Relaxed point defects in Hg4ZnTe5 (R3m)

Each is one defect in a periodic cell, named by the atoms that it adds and removes. Nearby atoms may have rearranged, and its site needn't be the most stable one. Unless it was free, the lattice is the bulk crystal's, which may come from another functional.

One Te vacancy (Hg28Te34Zn7, charge +2), relaxed in r2SCAN+rVV10:
69
Lattice="-9.0957 -7.8771 0 2.2739 -11.8156 0 0 -2.6257 18.6368" pbc="T T T"
Hg 2.175 -11.876 0.047
Hg -2.299 -11.706 0.049
Hg -2.296 -3.859 0.049
Hg -4.59 -15.812 0.096
Hg -4.471 -7.873 0.075
Hg 0.089 -7.934 0.068
Hg -6.838 -11.791 0.799
Te -4.478 -13.18 1.031
Te -4.529 -5.253 1.014
Te -0.081 -5.304 1.035
Te -6.803 -17.143 1.081
Te -0.067 -13.112 1.069
Te -2.229 -9.156 1.083
Te -6.814 -9.085 1.059
Hg -4.553 -5.248 3.821
Hg -6.828 -17.041 3.905
Hg -4.512 -13.144 3.868
Hg 0.015 -13.124 3.895
Hg -2.293 -9.193 3.909
Hg -6.829 -9.14 3.897
Hg -0.037 -5.276 3.87
Te -4.538 -18.348 4.849
Te -2.252 -14.461 4.832
Te -6.816 -14.42 4.828
Te -4.565 -10.519 4.821
Te 0.003 -10.501 4.826
Te -2.298 -6.57 4.844
Te 0.016 -2.644 4.815
Zn 0.001 -2.63 7.447
Zn -4.544 -18.37 7.477
Zn -6.828 -14.442 7.463
Zn -2.277 -14.44 7.459
Zn -4.554 -10.513 7.452
Zn 0.005 -10.503 7.451
Zn -2.277 -6.562 7.474
Te -6.815 -19.705 8.15
Te -4.54 -15.752 8.173
Te -6.82 -11.826 8.181
Te -2.263 -11.823 8.159
Te -4.545 -7.889 8.166
Te 0.003 -7.883 8.175
Te -2.271 -3.939 8.172
Hg -6.899 -19.672 10.94
Hg -4.438 -15.816 10.966
Hg -2.268 -11.875 10.951
Hg -6.831 -11.711 10.985
Hg -4.544 -7.869 10.957
Hg -0.105 -7.926 10.976
Hg -2.206 -3.889 10.962
Te -6.815 -17.023 11.921
Te -4.586 -13.168 11.937
Te -2.187 -17.078 11.997
Te -2.319 -9.258 12.001
Te -6.844 -9.123 11.979
Te 0.049 -5.287 11.965
Te 0.003 -13.129 12.067
Hg -6.835 -17.646 14.568
Hg -4.006 -12.879 14.581
Hg -0.542 -4.962 14.622
Hg -6.766 -9.115 14.741
Hg -2.289 -17.087 14.765
Hg -2.36 -9.246 14.774
Hg 0.08 -13.089 14.887
Te -4.531 -18.349 15.902
Te -2.195 -14.49 15.875
Te -8.992 -10.478 15.877
Te -4.61 -10.532 15.892
Te -0.049 -10.454 15.892
Te -2.317 -6.644 15.871

One Te vacancy (Hg28Te34Zn7, charge -2), relaxed in r2SCAN+rVV10:
69
Lattice="-9.0957 -7.8771 0 2.2739 -11.8156 0 0 -2.6257 18.6368" pbc="T T T"
Hg -4.501 -15.576 0.076
Hg -2.355 -11.905 0.085
Hg -4.706 -8.012 0.099
Hg -2.165 -4.111 0.136
Hg -8.955 -7.921 0.254
Te -4.83 -12.93 0.848
Te -6.827 -9.587 0.931
Te -6.801 -17.054 1.004
Te -0.001 -13.202 0.993
Te -2.214 -9.17 0.952
Te -4.585 -5.331 0.989
Te 0.299 -5.126 0.957
Hg -4.538 -13.133 3.614
Hg -6.802 -9.196 3.683
Hg -0.051 -5.274 3.702
Hg -6.836 -17.023 3.807
Hg 0.038 -13.168 3.8
Hg -2.286 -9.205 3.754
Hg -4.571 -5.274 3.801
Te -6.814 -14.406 4.819
Te -2.294 -14.447 4.799
Te -4.544 -10.531 4.818
Te 0.003 -10.519 4.818
Te -6.844 -6.611 4.812
Te -2.276 -6.584 4.834
Te 0.035 -2.657 4.842
Zn -4.537 -18.422 7.447
Zn -6.829 -14.446 7.447
Zn -2.284 -14.447 7.445
Zn 0.004 -10.503 7.449
Zn -4.556 -10.521 7.452
Zn -2.275 -6.578 7.469
Zn -0.009 -2.627 7.467
Te -6.82 -19.699 8.233
Te -4.544 -15.791 8.177
Te -6.829 -11.832 8.242
Te -2.265 -11.831 8.205
Te -4.536 -7.906 8.245
Te 0.005 -7.889 8.249
Te -2.277 -3.952 8.243
Hg -4.63 -15.776 11.005
Hg -2.271 -11.801 11.048
Hg -6.849 -19.654 11.08
Hg -6.782 -11.821 11.095
Hg 0.068 -7.971 11.104
Hg -4.539 -7.85 11.107
Hg -2.294 -3.961 11.101
Te -2.307 -17.05 12.129
Te -4.514 -13.162 12.067
Te 0.007 -13.131 12.117
Te -6.824 -9.193 12.088
Te -2.27 -9.212 12.127
Te 0.022 -5.3 12.123
Te -6.788 -17.086 12.23
Hg -6.694 -9.226 14.94
Hg -0.393 -5.192 14.908
Hg -2.334 -17.016 15.041
Hg -6.188 -15.949 15.002
Hg -4.743 -13.614 14.964
Hg 0.216 -12.843 14.978
Hg -2.188 -9.577 15.006
Te -4.584 -10.855 15.848
Te 0.423 -10.169 15.805
Te -4.661 -18.377 15.863
Te -2.076 -14.33 15.876
Te -2.433 -6.817 15.899
Te 0.059 -2.635 15.958
Hg -7.661 -14.09 16.941
Hg 0.003 -10.349 18.61

One Zn vacancy (Hg28Te35Zn6, charge -2), relaxed in r2SCAN+rVV10:
69
Lattice="-9.0957 -7.8771 0 2.2739 -11.8156 0 0 -2.6257 18.6368" pbc="T T T"
Hg -6.815 -19.684 0.029
Hg -4.563 -15.738 0.035
Hg -6.823 -11.821 0.026
Hg -2.282 -11.799 0.032
Hg -4.552 -7.878 0.027
Hg 0.009 -7.862 0.025
Hg -2.277 -3.949 0.037
Te 0.004 -13.133 1.019
Te -6.817 -9.201 1.044
Te -2.262 -9.182 1.043
Te -4.555 -5.257 1.036
Te -6.82 -17.067 1.064
Te -4.544 -13.13 1.067
Te 0.012 -5.254 1.07
Hg -6.823 -16.848 3.897
Hg -4.73 -13.241 3.901
Hg 0.006 -13.12 3.855
Hg -6.825 -9.206 3.892
Hg -2.258 -9.173 3.895
Hg 0.19 -5.356 3.904
Hg -4.573 -5.24 3.889
Te -4.584 -18.382 4.825
Te -2.281 -14.419 4.828
Te -4.525 -10.538 4.815
Te 0.041 -10.498 4.83
Te -2.256 -6.534 4.817
Te -0.008 -2.659 4.83
Te -6.814 -14.448 5.22
Zn -4.503 -18.319 7.493
Zn -2.221 -14.578 7.498
Zn -4.625 -10.481 7.479
Zn -0.137 -10.462 7.501
Zn -2.253 -6.639 7.48
Zn 0.121 -2.534 7.5
Te -4.507 -15.757 8.111
Te -6.811 -11.809 8.108
Te -0.014 -7.899 8.104
Te -6.851 -19.617 8.163
Te -2.323 -11.897 8.162
Te -4.553 -7.877 8.19
Te -2.162 -3.962 8.162
Hg -4.514 -15.782 10.861
Hg -6.818 -11.783 10.856
Hg -0.043 -7.891 10.852
Hg -6.816 -19.65 10.973
Hg -2.312 -11.833 10.974
Hg -4.555 -7.875 11.01
Hg -2.239 -3.957 10.97
Te -2.252 -17.061 12.03
Te -6.82 -17.025 11.984
Te -4.58 -13.164 11.988
Te 0.009 -13.134 11.997
Te -6.832 -9.196 12.026
Te -2.269 -9.215 12.024
Te 0.047 -5.281 11.988
Hg -6.827 -17.053 14.775
Hg -2.262 -17.065 14.83
Hg -4.559 -13.127 14.777
Hg -0.004 -13.126 14.8
Hg -6.826 -9.166 14.823
Hg -2.284 -9.196 14.823
Hg 0.005 -5.245 14.781
Te -6.818 -14.443 15.846
Te -2.278 -14.436 15.847
Te -4.554 -10.515 15.844
Te 0.012 -10.505 15.841
Te 0.003 -2.63 15.844
Te -4.55 -18.365 15.85
Te -2.253 -6.573 15.852

One interstitial Te atom (Hg28Te36Zn7, charge -2), loosely relaxed in r2SCAN+rVV10:
71
Lattice="-9.0957 -7.8771 0 2.2739 -11.8156 0 0 -2.6257 18.6368" pbc="T T T"
Hg -2.298 -11.852 0.009
Hg -4.533 -7.874 0.027
Hg -6.817 -11.825 0.1
Hg -9.065 -7.86 0.065
Hg -0.028 -7.849 0.081
Te -6.813 -17.043 1.03
Te 0.018 -13.122 1.03
Te -2.277 -9.233 1.04
Te -4.54 -5.251 1.018
Te -4.541 -13.184 1.086
Te -6.788 -9.185 1.079
Te -0.048 -5.217 1.059
Hg 0.029 -13.117 3.846
Hg -4.549 -5.222 3.838
Hg -6.816 -17.052 3.853
Hg -4.589 -13.176 3.921
Hg -6.76 -9.187 3.905
Hg -2.291 -9.185 3.864
Hg -0.07 -5.18 3.893
Te -4.539 -18.335 4.857
Te -6.939 -14.432 4.869
Te -2.218 -14.437 4.873
Te -4.504 -10.587 4.903
Te 0.005 -10.495 4.862
Te -2.323 -6.585 4.882
Te 0.058 -2.539 4.903
Zn -4.646 -17.717 7.443
Zn -1.556 -14.631 7.439
Zn -7.494 -14.353 7.51
Zn 0.005 -10.503 7.512
Zn -2.816 -7.034 7.479
Zn -4.35 -11.162 7.566
Zn -8.624 -9.965 7.566
Te -5.171 -15.233 8.126
Te -4.764 -8.701 8.143
Te -6.839 -11.867 8.178
Te -4.516 -5.207 8.207
Te -1.445 -3.652 8.166
Te -6.66 -19.29 8.269
Te -2.007 -12.14 8.261
Te -0.41 -7.941 8.27
Hg -4.722 -15.699 10.806
Hg -4.556 -8.028 10.807
Hg -2.123 -3.833 10.834
Hg -6.813 -11.836 10.996
Hg -6.813 -19.658 11.076
Hg -2.24 -11.87 11.074
Hg -0.062 -7.886 11.085
Te -2.268 -17.064 11.617
Te -6.848 -17.04 12.107
Te -4.535 -13.155 12.077
Te 0.051 -13.144 12.13
Te -6.827 -9.215 12.068
Te -2.319 -9.239 12.084
Te 0.012 -5.268 12.089
Hg -2.266 -17.068 14.351
Hg -6.817 -17.082 14.916
Hg -4.498 -13.126 14.884
Hg -0.042 -13.143 14.948
Hg -2.285 -9.153 14.889
Hg -6.868 -9.138 14.868
Hg 0.012 -5.292 14.892
Te -4.45 -18.322 15.804
Te -2.278 -14.574 15.839
Te -2.352 -6.506 15.803
Te -6.79 -14.445 15.919
Te -4.569 -10.497 15.864
Te -0.018 -10.499 15.901
Te 0.011 -2.646 15.894
Hg -4.541 -18.388 18.597
Hg -2.302 -6.53 18.598

One interstitial Te atom (Hg28Te36Zn7, charge -1, atomic moments summing to 0.6 μB), relaxed in r2SCAN+rVV10:
71
Lattice="-9.0957 -7.8771 0 2.2739 -11.8156 0 0 -2.6257 18.6368" pbc="T T T"
Hg -2.296 -11.861 0.01
Hg -4.538 -7.874 0.022
Hg -6.817 -11.819 0.1
Hg -9.061 -7.863 0.061
Hg -0.03 -7.843 0.076
Te -6.812 -17.039 1.001
Te 0.02 -13.119 1.024
Te -2.277 -9.233 1.016
Te -4.537 -5.25 1.001
Te -4.543 -13.179 1.082
Te -6.788 -9.184 1.079
Te -0.043 -5.215 1.055
Hg -6.845 -17.076 3.804
Hg 0.034 -13.107 3.828
Hg -2.293 -9.215 3.826
Hg -4.566 -5.232 3.808
Hg -4.595 -13.197 3.907
Hg -6.781 -9.194 3.895
Hg -0.068 -5.181 3.88
Te -4.566 -18.333 4.823
Te -6.935 -14.448 4.846
Te -2.215 -14.449 4.84
Te -2.324 -6.598 4.842
Te -4.511 -10.588 4.875
Te -0.006 -10.495 4.864
Te 0.043 -2.55 4.898
Zn -4.807 -17.707 7.375
Zn -1.588 -14.646 7.387
Zn -2.677 -6.988 7.431
Zn -7.397 -14.3 7.461
Zn -4.281 -11.094 7.493
Zn 0.008 -10.505 7.509
Zn -8.709 -10.032 7.549
Te -4.653 -5.314 8.14
Te -5.058 -15.198 8.174
Te -6.779 -11.775 8.204
Te -4.695 -8.618 8.207
Te -1.525 -3.739 8.193
Te -6.694 -19.341 8.275
Te -2.004 -12.133 8.266
Te -0.306 -7.922 8.265
Hg -4.701 -15.707 10.887
Hg -4.548 -8.031 10.926
Hg -2.165 -3.854 10.893
Hg -6.818 -11.83 11.034
Hg -6.822 -19.653 11.096
Hg -2.242 -11.875 11.086
Hg -0.054 -7.878 11.096
Te -2.278 -17.077 11.696
Te -6.852 -17.041 12.112
Te -4.538 -13.141 12.091
Te 0.048 -13.146 12.135
Te -6.842 -9.211 12.087
Te -2.287 -9.248 12.095
Te 0.008 -5.263 12.087
Hg -2.266 -17.066 14.432
Hg -6.819 -17.071 14.926
Hg -4.51 -13.118 14.898
Hg -2.277 -9.155 14.904
Hg -6.866 -9.147 14.889
Hg 0.017 -5.286 14.896
Hg -0.039 -13.139 14.958
Te -4.463 -18.327 15.805
Te -2.282 -14.557 15.839
Te -2.339 -6.51 15.805
Te -6.793 -14.441 15.921
Te -4.563 -10.492 15.863
Te -0.011 -10.497 15.9
Te 0.007 -2.646 15.893
Hg -4.535 -18.378 18.598
Hg -2.296 -6.528 18.602

One interstitial Hg atom (Hg29Te35Zn7, charge +2), relaxed in r2SCAN+rVV10:
71
Lattice="-9.0957 -7.8771 0 2.2739 -11.8156 0 0 -2.6257 18.6368" pbc="T T T"
Hg -6.86 -11.816 0.03
Hg -2.235 -11.803 0.035
Hg -9.078 -7.907 0.044
Hg -4.563 -7.911 0.045
Hg -0.024 -7.837 0.045
Hg -2.271 -3.905 0.043
Hg -4.561 -15.737 0.407
Te -6.876 -17.103 1.022
Te -4.543 -13.062 1.022
Te 0.01 -13.129 1.033
Te -6.816 -9.209 1.033
Te -2.265 -9.194 1.016
Te -4.502 -5.288 1.014
Te -0.008 -5.244 1.027
Hg -6.83 -17.069 3.835
Hg -4.551 -13.114 3.838
Hg -0.007 -13.122 3.844
Hg -6.828 -9.181 3.843
Hg -2.279 -9.192 3.821
Hg -4.546 -5.251 3.827
Hg -0.003 -5.244 3.836
Te -4.544 -18.376 4.811
Te -6.819 -14.444 4.799
Te -2.276 -14.448 4.806
Te -4.546 -10.498 4.818
Te -0.003 -10.504 4.816
Te -2.27 -6.572 4.803
Te 0.001 -2.626 4.811
Zn -4.549 -18.367 7.437
Zn -6.821 -14.431 7.424
Zn -2.295 -14.428 7.431
Zn -4.529 -10.495 7.44
Zn 0.008 -10.513 7.44
Zn -2.277 -6.59 7.421
Zn -0.016 -2.626 7.433
Te -6.809 -19.704 8.149
Te -6.817 -11.809 8.144
Te -2.261 -11.821 8.147
Te -4.547 -7.881 8.149
Te 0.016 -7.885 8.136
Te -2.288 -3.96 8.129
Te -4.548 -15.755 8.155
Hg -6.894 -19.731 10.932
Hg -4.563 -15.664 10.938
Hg -6.821 -12.106 10.895
Hg -2.266 -11.82 10.917
Hg -4.444 -7.927 10.927
Hg -0.245 -7.736 10.881
Hg -2.072 -3.769 10.87
Te -6.918 -17.013 11.987
Te -2.189 -17.041 11.997
Te -6.798 -9.283 12.001
Te -4.502 -13.108 12.062
Te -0.024 -13.109 12.069
Te -2.25 -9.251 12.059
Te -0.026 -5.248 12.094
Hg -4.558 -18.383 13.055
Hg -6.904 -17.024 14.913
Hg -2.225 -17.036 14.934
Hg -0.034 -13.164 14.883
Hg -4.574 -13.078 14.873
Hg -6.811 -9.27 14.938
Hg -2.226 -9.179 14.867
Hg -0.011 -5.241 14.931
Te -6.808 -14.425 15.851
Te -2.313 -14.43 15.856
Te -4.492 -10.486 15.866
Te 0.001 -10.549 15.864
Te -2.262 -6.589 15.863
Te -0.021 -2.623 15.865
Te -4.559 -18.39 16.002

One interstitial Hg atom (Hg29Te35Zn7, charge +1, atomic moments summing to 0.6 μB), relaxed in r2SCAN+rVV10:
71
Lattice="-9.0957 -7.8771 0 2.2739 -11.8156 0 0 -2.6257 18.6368" pbc="T T T"
Hg -6.849 -11.817 0.013
Hg -2.248 -11.808 0.025
Hg -9.085 -7.893 0.035
Hg -4.558 -7.897 0.032
Hg -0.011 -7.841 0.034
Hg -2.284 -3.914 0.032
Hg -4.559 -15.731 0.313
Te -6.867 -17.096 1.04
Te -4.545 -13.063 1.045
Te 0.008 -13.13 1.031
Te -6.817 -9.204 1.022
Te -2.263 -9.192 1.011
Te -4.51 -5.282 1.036
Te -0.006 -5.239 1.024
Hg -6.839 -17.082 3.841
Hg -4.553 -13.109 3.85
Hg -0.012 -13.131 3.841
Hg -6.826 -9.177 3.831
Hg -2.28 -9.188 3.816
Hg -4.539 -5.258 3.836
Hg 0.007 -5.248 3.836
Te -4.545 -18.376 4.817
Te -6.815 -14.454 4.812
Te -2.281 -14.451 4.819
Te -4.547 -10.49 4.827
Te -0.012 -10.512 4.825
Te -2.264 -6.571 4.818
Te 0.005 -2.623 4.807
Zn -4.547 -18.367 7.444
Zn -6.825 -14.44 7.437
Zn -2.287 -14.434 7.446
Zn 0.004 -10.513 7.448
Zn -2.278 -6.585 7.44
Zn -0.004 -2.614 7.433
Zn -4.538 -10.489 7.451
Te -6.817 -11.818 8.138
Te 0.001 -7.883 8.136
Te -2.268 -3.946 8.124
Te -6.809 -19.693 8.167
Te -4.544 -15.757 8.175
Te -2.268 -11.82 8.163
Te -4.552 -7.877 8.17
Hg -6.783 -12.047 10.915
Hg -0.224 -7.753 10.909
Hg -2.107 -3.785 10.893
Hg -6.852 -19.701 10.97
Hg -4.56 -15.736 10.981
Hg -2.269 -11.824 10.95
Hg -4.522 -7.905 10.971
Te -6.989 -16.974 11.96
Te -2.116 -17.006 11.967
Te -6.821 -9.35 11.988
Te -2.3 -9.236 12.044
Te -4.486 -13.157 12.061
Te -0.004 -13.086 12.064
Te -0.002 -5.225 12.066
Hg -4.563 -18.372 13.04
Hg -2.223 -9.186 14.845
Hg -6.861 -17.054 14.873
Hg -2.254 -17.068 14.884
Hg -0.035 -13.167 14.873
Hg -4.567 -13.082 14.869
Hg -6.817 -9.231 14.907
Hg -0.009 -5.245 14.893
Te -6.812 -14.44 15.839
Te -2.309 -14.452 15.851
Te -4.502 -10.482 15.857
Te 0.012 -10.544 15.857
Te -2.265 -6.586 15.854
Te -0.014 -2.629 15.862
Te -4.551 -18.393 16.064

One interstitial Zn atom (Hg28Te35Zn8, charge +2), relaxed in r2SCAN+rVV10:
71
Lattice="-9.0957 -7.8771 0 2.2739 -11.8156 0 0 -2.6257 18.6368" pbc="T T T"
Hg 0.001 -0.01 0.001
Te -6.749 -17.055 0.963
Te -0.004 -13.109 0.995
Te -4.555 -13.039 0.953
Te -6.805 -9.181 0.998
Te -2.27 -9.14 1.014
Te -0.049 -5.286 0.955
Te -4.568 -5.244 1.014
Hg -7.013 -16.861 3.69
Hg -4.534 -13.318 3.682
Hg 0.189 -5.078 3.679
Hg -0.005 -13.083 3.756
Hg -6.973 -9.209 3.756
Hg -2.124 -9.237 3.776
Hg -4.574 -5.067 3.776
Te -4.575 -18.334 4.827
Te -4.547 -10.46 4.829
Te -2.273 -6.535 4.828
Te -6.817 -14.372 4.901
Te -2.25 -14.344 4.902
Te 0.08 -10.511 4.888
Te -0.062 -2.606 4.902
Zn -4.561 -7.839 5.552
Zn -4.604 -18.326 7.512
Zn -2.28 -14.402 7.548
Zn -4.537 -10.538 7.512
Zn 0.018 -10.478 7.531
Zn -2.216 -6.513 7.51
Zn 0.012 -2.616 7.546
Zn -6.829 -14.412 7.557
Te -6.816 -19.689 8.227
Te -4.541 -15.726 8.211
Te -6.812 -11.801 8.232
Te -2.247 -11.794 8.224
Te 0.016 -7.865 8.223
Te -2.27 -3.913 8.213
Te -4.544 -7.855 8.261
Hg -6.845 -19.632 11.047
Hg -4.605 -15.743 11.03
Hg -2.284 -11.848 11.042
Hg 0.011 -7.814 11.047
Hg -2.216 -3.908 11.025
Hg -6.79 -11.851 11.054
Hg -4.557 -7.84 11.498
Te -2.262 -16.967 12.028
Te 0.016 -13.12 12.033
Te -6.879 -9.22 12.036
Te -2.216 -9.223 12.021
Te -6.836 -17.046 12.062
Te -4.527 -13.142 12.065
Te 0.014 -5.233 12.066
Hg -2.274 -17.029 14.844
Hg -0.004 -13.109 14.833
Hg -2.256 -9.167 14.833
Hg -6.81 -17.037 14.873
Hg -4.546 -13.085 14.877
Hg -6.848 -9.177 14.852
Hg -0.017 -5.237 14.88
Te -4.532 -18.37 15.825
Te -6.816 -14.419 15.835
Te -2.267 -14.417 15.837
Te -4.54 -10.464 15.828
Te 0.011 -10.491 15.822
Te -2.284 -6.557 15.837
Te -0.01 -2.613 15.847
Hg -4.505 -18.276 18.614
Hg -6.915 -14.416 18.621
Hg -2.244 -14.359 18.623
Hg 0.041 -10.561 18.604
Hg -4.552 -10.474 18.611
Hg -2.327 -6.533 18.634

Te in place of one Hg atom (Hg27Te36Zn7, charge +1, atomic moments summing to 0.6 μB), relaxed in r2SCAN+rVV10:
70
Lattice="-9.0957 -7.8771 0 2.2739 -11.8156 0 0 -2.6257 18.6368" pbc="T T T"
Hg 2.254 -11.827 0.047
Hg -4.55 -7.869 0.025
Hg -2.266 -11.807 0.057
Hg -6.785 -11.841 0.235
Hg 0.028 -7.878 0.226
Te -6.761 -17.089 1.034
Te 0.005 -13.145 1.032
Te -6.815 -9.177 1.048
Te -2.294 -9.2 1.043
Te -4.535 -5.259 1.012
Te -4.494 -13.176 1.056
Te -0.03 -5.232 1.051
Hg -6.817 -17.068 3.844
Hg 0.005 -13.13 3.841
Hg -4.553 -5.241 3.822
Hg -4.54 -13.128 3.869
Hg -6.825 -9.175 3.854
Hg -2.282 -9.189 3.857
Hg 0.001 -5.252 3.868
Te -4.534 -18.374 4.829
Te -6.813 -14.449 4.827
Te -2.257 -14.446 4.825
Te -4.551 -10.506 4.828
Te 0.007 -10.509 4.813
Te -2.282 -6.563 4.82
Te 0.007 -2.629 4.825
Zn -0.002 -10.507 7.444
Zn -4.538 -18.377 7.457
Zn -6.828 -14.44 7.456
Zn -2.26 -14.444 7.451
Zn -4.545 -10.508 7.456
Zn -2.285 -6.563 7.45
Zn -0.001 -2.628 7.451
Te -0.007 -7.882 8.143
Te -6.813 -19.7 8.158
Te -4.533 -15.753 8.166
Te -6.817 -11.823 8.182
Te -2.265 -11.825 8.175
Te -4.542 -7.887 8.186
Te -2.264 -3.948 8.188
Hg -0.038 -7.865 10.943
Hg -6.782 -19.822 10.959
Hg -4.385 -15.734 10.964
Hg -6.85 -11.805 10.991
Hg -2.296 -11.777 10.981
Hg -4.519 -7.885 10.992
Hg -2.245 -3.943 10.998
Te -6.767 -17.09 11.782
Te -2.213 -17.097 12.048
Te -4.55 -13.134 11.982
Te -0.012 -13.126 11.983
Te -6.775 -9.205 12.041
Te 0.021 -5.277 12.035
Te -2.248 -9.198 12.062
Te -7.417 -16.738 14.66
Hg -4.38 -13.138 14.748
Hg 0.078 -13.297 14.752
Hg -6.828 -9.043 14.847
Hg -0.023 -5.228 14.837
Hg -2.271 -17.097 14.864
Hg -2.38 -9.267 14.877
Te -4.635 -18.257 15.812
Te -2.251 -6.615 15.828
Te -2.216 -14.468 15.877
Te -4.658 -10.553 15.853
Te 0.068 -2.62 15.874
Te -6.752 -14.226 15.996
Te -0.17 -10.685 15.989
Hg -4.518 -18.393 18.602
Hg -2.297 -6.545 18.628

Te in place of one Zn atom (Hg28Te36Zn6, charge +2), relaxed in r2SCAN+rVV10:
70
Lattice="-9.0957 -7.8771 0 2.2739 -11.8156 0 0 -2.6257 18.6368" pbc="T T T"
Hg -2.299 -11.834 0.022
Hg 2.263 -11.771 0.016
Hg -2.239 -3.938 0.007
Te -6.814 -17.028 1.019
Te -4.58 -13.151 1.009
Te 0.007 -13.128 0.978
Te -6.822 -9.174 0.972
Te -2.28 -9.201 0.971
Te -4.527 -5.252 0.969
Te 0.029 -5.275 1.025
Hg -6.831 -9.155 3.743
Hg -2.29 -9.202 3.744
Hg -4.531 -5.237 3.744
Hg -6.821 -17.237 3.793
Hg 0.029 -13.112 3.755
Hg -4.379 -13.047 3.78
Hg -0.178 -5.157 3.8
Te -2.215 -14.457 4.813
Te -6.825 -14.431 4.753
Te -4.563 -10.476 4.802
Te -0.034 -10.507 4.822
Te -6.778 -6.564 4.822
Te -2.312 -6.604 4.831
Te 0.027 -2.583 4.825
Zn -4.559 -18.518 7.43
Zn -2.123 -14.424 7.425
Zn -0.039 -10.629 7.431
Zn -4.41 -10.453 7.402
Zn -2.407 -6.532 7.446
Zn -0.065 -2.516 7.439
Te -6.852 -14.425 7.544
Te -6.852 -19.654 8.235
Te -4.246 -15.926 8.227
Te -2.273 -11.863 8.219
Te -4.586 -7.905 8.241
Te -2.207 -3.944 8.206
Te -6.781 -11.454 8.271
Te -0.301 -8.029 8.268
Hg -2.284 -3.919 11.03
Hg -6.849 -19.703 11.075
Hg -4.523 -15.771 11.078
Hg -6.826 -11.818 11.136
Hg -2.261 -11.832 11.054
Hg -4.553 -7.879 11.077
Hg -0.021 -7.881 11.131
Te -6.811 -17.074 12.014
Te -2.242 -17.084 12.047
Te -4.534 -13.152 12.023
Te -6.827 -9.185 12.047
Te -2.289 -9.224 12.046
Te -0.015 -5.253 12.033
Te -0.003 -13.146 12.059
Hg -6.824 -17.05 14.839
Hg -2.266 -17.051 14.87
Hg -4.552 -13.126 14.85
Hg -0.011 -13.131 14.882
Hg -6.835 -9.183 14.865
Hg -2.273 -9.181 14.87
Hg -0.003 -5.237 14.864
Te -4.547 -18.375 15.82
Te -6.82 -14.442 15.832
Te -4.547 -10.506 15.815
Te 0.012 -10.501 15.826
Te -2.263 -6.567 15.84
Te 0.001 -2.622 15.849
Te -2.282 -14.442 15.853
Hg -4.53 -18.387 18.611
Hg -6.836 -14.415 18.63
Hg -4.55 -10.493 18.612
Hg -0.018 -10.508 18.62

Te in place of one Zn atom (Hg28Te36Zn6, charge +1, atomic moments summing to 0.6 μB), loosely relaxed in r2SCAN+rVV10:
70
Lattice="-9.0957 -7.8771 0 2.2739 -11.8156 0 0 -2.6257 18.6368" pbc="T T T"
Hg -4.543 -15.757 0.002
Hg -6.821 -11.792 0.011
Hg -2.3 -11.825 0.029
Hg 2.262 -11.781 0.016
Te -6.816 -17.044 1.044
Te -4.568 -13.147 1.041
Te 0.004 -13.127 0.994
Te -6.82 -9.175 0.994
Te -2.27 -9.192 0.987
Te -4.533 -5.253 0.983
Te -0.004 -5.251 0.965
Hg -0.129 -5.173 3.745
Hg -6.807 -17.231 3.84
Hg -4.379 -13.07 3.838
Hg 0.017 -13.126 3.782
Hg -6.832 -9.163 3.779
Hg -2.287 -9.17 3.771
Hg -4.535 -5.244 3.767
Te -6.849 -14.423 4.663
Te -2.207 -14.476 4.85
Te -4.544 -10.474 4.82
Te -0.039 -10.519 4.821
Te -6.768 -6.573 4.845
Te -2.284 -6.575 4.832
Te 0.023 -2.603 4.823
Te -7.297 -14.177 7.441
Zn -0.056 -10.702 7.437
Zn -4.352 -10.444 7.433
Zn -4.52 -18.413 7.485
Zn -2.152 -14.566 7.491
Zn -2.401 -6.558 7.462
Zn -0.001 -2.489 7.451
Te -6.831 -19.628 8.223
Te -4.336 -15.873 8.177
Te -2.272 -11.946 8.214
Te -4.579 -7.891 8.237
Te -2.141 -3.964 8.202
Te -6.732 -11.343 8.292
Te -0.395 -8.15 8.282
Hg -4.484 -15.793 10.941
Hg -2.271 -11.841 11.04
Hg -2.278 -3.936 11.017
Hg -6.839 -19.694 11.052
Hg -6.783 -11.816 11.126
Hg -4.539 -7.875 11.064
Hg 0.001 -7.909 11.122
Te -6.77 -17.065 12.007
Te -4.522 -13.194 12.023
Te 0.011 -13.151 12.046
Te 0.016 -5.262 12.009
Te -2.238 -17.08 12.055
Te -6.817 -9.179 12.058
Te -2.284 -9.236 12.056
Hg -6.822 -17.048 14.817
Hg -4.547 -13.127 14.831
Hg 0.021 -5.248 14.832
Hg -2.266 -17.046 14.865
Hg 0.001 -13.135 14.86
Hg -6.833 -9.164 14.867
Hg -2.276 -9.198 14.871
Te -4.546 -18.363 15.842
Te -6.807 -14.445 15.844
Te -4.554 -10.511 15.828
Te 0.022 -10.507 15.828
Te -2.257 -6.565 15.817
Te 0.008 -2.634 15.848
Te -2.274 -14.434 15.859
Hg -4.547 -10.496 18.627
Hg -0.002 -10.505 18.628
Hg -2.278 -6.543 18.612
